Relaxed structures: I41/amd Sn(110) on Fdd2 Y3Ge5(011)

10 cells of Sn(110) on 2 of Y3Ge5(011), with [1-1-7] along [100]; the film is strained by −0.1% and −3.5% in the plane and +1.4% along its normal. The learned potential PET-MAD placed the film on the substrate, for up to three pairs of terminations. DFT then relaxed up to 6 Å on each side of the interface, with the rest of the substrate held and the rest of the film rigid, and the same atoms of each slab alone.

The interface (Ge60Sn60Y36), relaxed in r2SCAN+rVV10:
156
Lattice="-11.4888 0 0 -5.7444 -11.0352 0 0 0 40.32" pbc="T T F"
Y -12.846 -7.99 6.668
Y -7.102 -7.99 6.668
Y -11.571 -2.47 6.676
Y -5.827 -2.47 6.676
Ge -15.685 -8.638 6.874
Ge -9.941 -8.638 6.874
Ge -8.73 -3.121 6.886
Ge -2.986 -3.121 6.886
Ge -11.554 -10.629 6.998
Ge -5.81 -10.629 6.998
Ge -12.859 -5.115 6.982
Ge -7.115 -5.115 6.982
Y -9.985 -5.717 8.018
Y -4.241 -5.717 8.018
Y -8.688 -0.201 8.019
Y -2.943 -0.201 8.019
Ge -14.429 -8.252 9.102
Ge -8.684 -8.252 9.102
Ge -9.99 -2.735 9.105
Ge -4.246 -2.735 9.105
Ge -12.662 -6.307 9.264
Ge -6.918 -6.307 9.264
Ge -11.76 -0.784 9.277
Ge -6.015 -0.784 9.277
Y -11.42 -8.98 9.882
Y -5.676 -8.98 9.882
Y -12.995 -3.468 9.877
Y -7.251 -3.468 9.877
Ge -13.97 -10.186 10.724
Ge -8.226 -10.186 10.724
Ge -10.438 -4.666 10.727
Ge -4.694 -4.666 10.727
Y -14.361 -6.79 11.723
Y -8.617 -6.79 11.723
Y -10.053 -1.272 11.723
Y -4.308 -1.272 11.723
Ge -11.489 -7.278 12.34
Ge -5.744 -7.278 12.34
Ge -7.181 -1.76 12.34
Ge -1.436 -1.76 12.34
Ge -15.792 -9.367 12.541
Ge -10.047 -9.367 12.541
Ge -8.622 -3.849 12.541
Ge -2.878 -3.849 12.541
Y -12.846 -9.974 13.437
Y -7.101 -9.974 13.437
Y -11.568 -4.457 13.437
Y -5.824 -4.457 13.437
Ge -12.93 -6.992 14.419
Ge -7.186 -6.992 14.419
Ge -11.483 -1.475 14.419
Ge -5.739 -1.475 14.419
Ge -15.451 -10.593 14.73
Ge -9.706 -10.593 14.73
Ge -8.963 -5.076 14.73
Ge -3.219 -5.076 14.73
Y -10.132 -7.724 15.216
Y -4.387 -7.724 15.216
Y -8.537 -2.207 15.216
Y -2.793 -2.207 15.216
Ge -13.271 -8.84 16.117
Ge -7.527 -8.84 16.117
Ge -11.143 -3.322 16.117
Ge -5.398 -3.322 16.117
Y -12.917 -5.536 17.08
Y -7.184 -5.529 17.076
Y -11.459 -0.017 17.089
Y -5.775 -0.012 17.072
Ge -2.888 -0.406 17.589
Ge -10.05 -6.001 17.71
Ge -4.305 -5.974 17.682
Ge -8.619 -0.491 17.745
Ge -1.457 -2.545 17.845
Ge -11.475 -8.101 17.903
Ge -5.694 -8.117 17.869
Ge -7.196 -2.599 17.931
Y -14.374 -8.768 18.898
Y -8.639 -8.723 18.87
Y -10.043 -3.214 18.896
Y -4.299 -3.214 18.875
Ge -4.272 -0.258 19.704
Ge -8.644 -5.759 19.817
Ge -14.447 -5.983 19.872
Ge -12.95 -3.959 19.869
Ge -9.938 -0.399 19.931
Ge -5.872 -9.506 19.976
Ge -11.62 -9.383 20.074
Ge -7.021 -3.853 20.106
Y -5.79 -6.542 20.43
Y -1.543 -1.018 20.5
Y -11.399 -6.458 20.62
Y -7.147 -0.968 20.661
Ge -8.549 -7.671 21.589
Ge -11.215 -3.338 21.632
Ge -4.286 -1.96 21.638
Sn -15.76 -9.041 22.378
Ge -13.535 -7.405 22.516
Sn -4.172 -4.803 22.59
Sn -9.127 -10.692 23.057
Sn -11.911 -9.59 23.108
Sn -9.169 -1.783 23.144
Sn -6.466 -7.152 23.438
Sn -9.68 -5.95 23.439
Sn -12.745 -4.649 23.439
Sn -6.34 -2.82 23.371
Sn -0.478 -0.651 23.39
Sn -7.606 -0.178 25.236
Sn -16.157 -10.068 25.333
Sn -7.673 -9.065 25.349
Sn -10.514 -8.005 25.34
Sn -7.582 -4.787 25.287
Sn -4.677 -1.311 25.292
Sn -13.395 -6.972 25.352
Sn -10.394 -3.441 25.399
Sn -1.877 -2.338 25.424
Sn -4.614 -5.674 25.502
Sn -10.589 -10.188 27.395
Sn -10.614 -5.734 27.405
Sn -13.467 -4.605 27.44
Sn -7.737 -2.371 27.407
Sn -13.457 -9.072 27.495
Sn -4.861 -7.897 27.467
Sn -7.733 -6.845 27.471
Sn -4.908 -3.453 27.466
Sn -10.598 -1.239 27.458
Sn -1.938 -0.158 27.499
Sn -14.857 -10.703 29.537
Sn -6.241 -9.6 29.537
Sn -9.113 -8.496 29.537
Sn -11.985 -7.393 29.537
Sn -3.369 -6.289 29.537
Sn -6.241 -5.186 29.537
Sn -9.113 -4.082 29.537
Sn -11.985 -2.978 29.537
Sn -3.369 -1.875 29.537
Sn -6.241 -0.771 29.537
Sn -9.113 -10.704 31.681
Sn -11.985 -9.6 31.681
Sn -14.857 -8.497 31.681
Sn -6.241 -7.393 31.681
Sn -9.113 -6.29 31.681
Sn -11.985 -5.186 31.681
Sn -3.369 -4.083 31.681
Sn -6.241 -2.979 31.681
Sn -9.113 -1.876 31.681
Sn -0.496 -0.772 31.681
Sn -16.291 -10.154 33.697
Sn -7.675 -9.051 33.697
Sn -10.547 -7.947 33.697
Sn -13.419 -6.844 33.697
Sn -4.803 -5.74 33.697
Sn -7.675 -4.637 33.697
Sn -10.547 -3.533 33.697
Sn -1.931 -2.43 33.697
Sn -4.803 -1.326 33.697
Sn -7.675 -0.223 33.697

The strained slab of I41/amd Sn(110) alone (Sn60), relaxed in r2SCAN+rVV10:
60
Lattice="-11.4888 0 0 -5.7444 -11.0352 0 0 0 24" pbc="T T F"
Sn -11.548 -10.121 6.789
Sn -14.421 -9.018 6.791
Sn -5.806 -7.917 6.788
Sn -8.676 -6.808 6.79
Sn -11.548 -5.708 6.789
Sn -2.931 -4.605 6.791
Sn -5.805 -3.506 6.787
Sn -8.675 -2.397 6.792
Sn -11.547 -1.293 6.787
Sn -2.931 -0.188 6.786
Sn -16.411 -10.295 8.747
Sn -7.795 -9.19 8.745
Sn -10.667 -8.086 8.746
Sn -13.539 -6.983 8.747
Sn -4.924 -5.882 8.745
Sn -7.795 -4.775 8.749
Sn -10.669 -3.672 8.745
Sn -2.051 -2.566 8.744
Sn -4.923 -1.467 8.742
Sn -7.794 -0.361 8.748
Sn -10.176 -10.455 10.957
Sn -13.048 -9.351 10.96
Sn -4.431 -8.248 10.958
Sn -7.302 -7.145 10.959
Sn -10.174 -6.042 10.959
Sn -13.047 -4.938 10.96
Sn -4.43 -3.834 10.957
Sn -7.303 -2.73 10.959
Sn -10.176 -1.627 10.959
Sn -1.56 -0.523 10.958
Sn -14.84 -10.764 13.039
Sn -6.224 -9.661 13.039
Sn -9.096 -8.557 13.039
Sn -11.968 -7.454 13.039
Sn -3.351 -6.35 13.039
Sn -6.223 -5.247 13.039
Sn -9.096 -4.143 13.039
Sn -11.968 -3.04 13.039
Sn -3.351 -1.936 13.039
Sn -6.224 -0.833 13.039
Sn -9.096 -10.765 15.183
Sn -11.968 -9.662 15.183
Sn -14.84 -8.558 15.183
Sn -6.223 -7.455 15.183
Sn -9.096 -6.351 15.183
Sn -11.968 -5.248 15.183
Sn -3.351 -4.144 15.183
Sn -6.223 -3.041 15.183
Sn -9.096 -1.937 15.183
Sn -0.479 -0.834 15.183
Sn -16.274 -10.216 17.199
Sn -7.658 -9.112 17.199
Sn -10.53 -8.009 17.199
Sn -13.402 -6.905 17.199
Sn -4.785 -5.801 17.199
Sn -7.658 -4.698 17.199
Sn -10.53 -3.595 17.199
Sn -1.913 -2.491 17.199
Sn -4.785 -1.387 17.199
Sn -7.658 -0.284 17.199

The interface (Ge60Sn60Y36), relaxed in r2SCAN+rVV10:
156
Lattice="-11.4888 0 0 -5.7444 -11.0352 0 0 0 40.96" pbc="T T F"
Ge -12.819 -10.837 6.549
Ge -7.074 -10.837 6.549
Ge -11.607 -5.318 6.542
Ge -5.862 -5.318 6.542
Y -12.744 -7.985 7.67
Y -7 -7.985 7.67
Y -11.674 -2.468 7.672
Y -5.93 -2.468 7.672
Ge -15.625 -8.604 8.186
Ge -9.88 -8.604 8.186
Ge -8.793 -3.081 8.193
Ge -3.049 -3.081 8.193
Ge -11.367 -10.612 8.419
Ge -5.623 -10.612 8.419
Ge -13.053 -5.095 8.415
Ge -7.309 -5.095 8.415
Y -10.067 -5.743 9.262
Y -4.323 -5.743 9.262
Y -8.605 -0.223 9.263
Y -2.861 -0.223 9.263
Ge -14.331 -8.241 10.308
Ge -8.587 -8.241 10.308
Ge -10.091 -2.723 10.31
Ge -4.346 -2.723 10.31
Ge -12.607 -6.324 10.627
Ge -6.863 -6.324 10.627
Ge -11.813 -0.802 10.634
Ge -6.069 -0.802 10.634
Y -11.379 -8.979 11.115
Y -5.635 -8.979 11.115
Y -13.038 -3.463 11.109
Y -7.293 -3.463 11.109
Ge -14.015 -10.111 11.986
Ge -8.27 -10.111 11.986
Ge -10.399 -4.594 11.986
Ge -4.655 -4.594 11.986
Y -14.361 -6.79 12.96
Y -8.617 -6.79 12.96
Y -10.053 -1.272 12.96
Y -4.308 -1.272 12.96
Ge -11.489 -7.278 13.577
Ge -5.744 -7.278 13.577
Ge -7.181 -1.76 13.577
Ge -1.436 -1.76 13.577
Ge -15.792 -9.367 13.779
Ge -10.047 -9.367 13.779
Ge -8.622 -3.849 13.779
Ge -2.878 -3.849 13.779
Y -12.846 -9.974 14.675
Y -7.101 -9.974 14.675
Y -11.568 -4.457 14.675
Y -5.824 -4.457 14.675
Ge -12.93 -6.992 15.656
Ge -7.186 -6.992 15.656
Ge -11.483 -1.475 15.656
Ge -5.739 -1.475 15.656
Ge -15.451 -10.593 15.968
Ge -9.706 -10.593 15.968
Ge -8.963 -5.076 15.968
Ge -3.219 -5.076 15.968
Y -10.132 -7.724 16.454
Y -4.387 -7.724 16.454
Y -8.537 -2.207 16.454
Y -2.793 -2.207 16.454
Ge -13.242 -8.809 17.387
Ge -7.504 -8.815 17.392
Ge -11.158 -3.318 17.389
Ge -5.421 -3.321 17.362
Y -12.946 -5.54 18.316
Y -7.223 -5.545 18.325
Y -11.46 -0.01 18.342
Y -5.721 -0.028 18.303
Ge -4.358 -5.933 18.831
Ge -10.095 -5.973 18.916
Ge -8.607 -0.467 18.918
Ge -2.851 -0.43 18.919
Ge -5.676 -8.116 19.108
Ge -7.249 -2.619 19.071
Ge -11.413 -8.119 19.171
Ge -1.473 -2.568 19.156
Y -4.353 -3.216 20.127
Y -14.32 -8.76 20.171
Y -8.58 -8.775 20.206
Y -10.063 -3.238 20.19
Ge -3.064 -5.855 21.01
Ge -8.758 -5.942 21.145
Ge -4.166 -0.403 21.129
Ge -9.882 -0.404 21.201
Ge -11.508 -9.453 21.316
Ge -5.655 -9.42 21.279
Ge -12.998 -3.906 21.271
Ge -7.197 -3.923 21.265
Y -7.064 -1.023 21.567
Y -11.595 -6.46 21.721
Y -5.844 -6.52 21.672
Y -1.347 -0.949 21.796
Sn -14.341 -7.583 23.383
Sn -10.828 -3.536 23.508
Sn -8.112 -9.464 23.732
Sn -8.064 -5.097 24
Sn -5.148 -1.852 23.957
Sn -10.876 -8.444 24.076
Sn -16.809 -10.765 24.202
Sn -2.331 -2.811 24.152
Sn -8.181 -0.602 24.342
Sn -5.094 -5.87 24.565
Sn -12.405 -5.729 24.892
Sn -6.796 -7.882 25.891
Sn -3.819 -0.03 25.896
Sn -15.324 -8.863 26.005
Sn -6.659 -3.337 26.046
Sn -12.421 -9.931 26.112
Sn -9.67 -2.376 26.087
Sn -9.605 -6.652 26.158
Sn -1.01 -1.192 26.309
Sn -3.324 -4.501 26.374
Sn -6.691 -9.928 28.202
Sn -9.559 -8.927 28.177
Sn -12.456 -7.822 28.246
Sn -6.653 -5.593 28.161
Sn -9.591 -4.516 28.206
Sn -3.92 -2.174 28.194
Sn -6.751 -1.162 28.228
Sn -9.599 -0.074 28.216
Sn -3.767 -6.744 28.273
Sn -12.394 -3.404 28.302
Sn -10.999 -10.563 30.304
Sn -13.871 -9.46 30.304
Sn -5.254 -8.356 30.304
Sn -8.126 -7.253 30.304
Sn -10.999 -6.149 30.304
Sn -13.871 -5.045 30.304
Sn -5.254 -3.942 30.304
Sn -8.126 -2.838 30.304
Sn -10.999 -1.735 30.304
Sn -2.382 -0.631 30.304
Sn -16.743 -10.564 32.448
Sn -8.126 -9.46 32.448
Sn -10.998 -8.357 32.448
Sn -13.871 -7.253 32.448
Sn -5.254 -6.15 32.448
Sn -8.126 -5.046 32.448
Sn -10.998 -3.943 32.448
Sn -2.382 -2.839 32.448
Sn -5.254 -1.736 32.448
Sn -8.126 -0.632 32.448
Sn -12.432 -10.014 34.464
Sn -15.305 -8.911 34.464
Sn -6.688 -7.807 34.464
Sn -9.56 -6.704 34.464
Sn -12.432 -5.6 34.464
Sn -3.816 -4.497 34.464
Sn -6.688 -3.393 34.464
Sn -9.56 -2.29 34.464
Sn -0.944 -1.186 34.464
Sn -3.816 -0.083 34.464
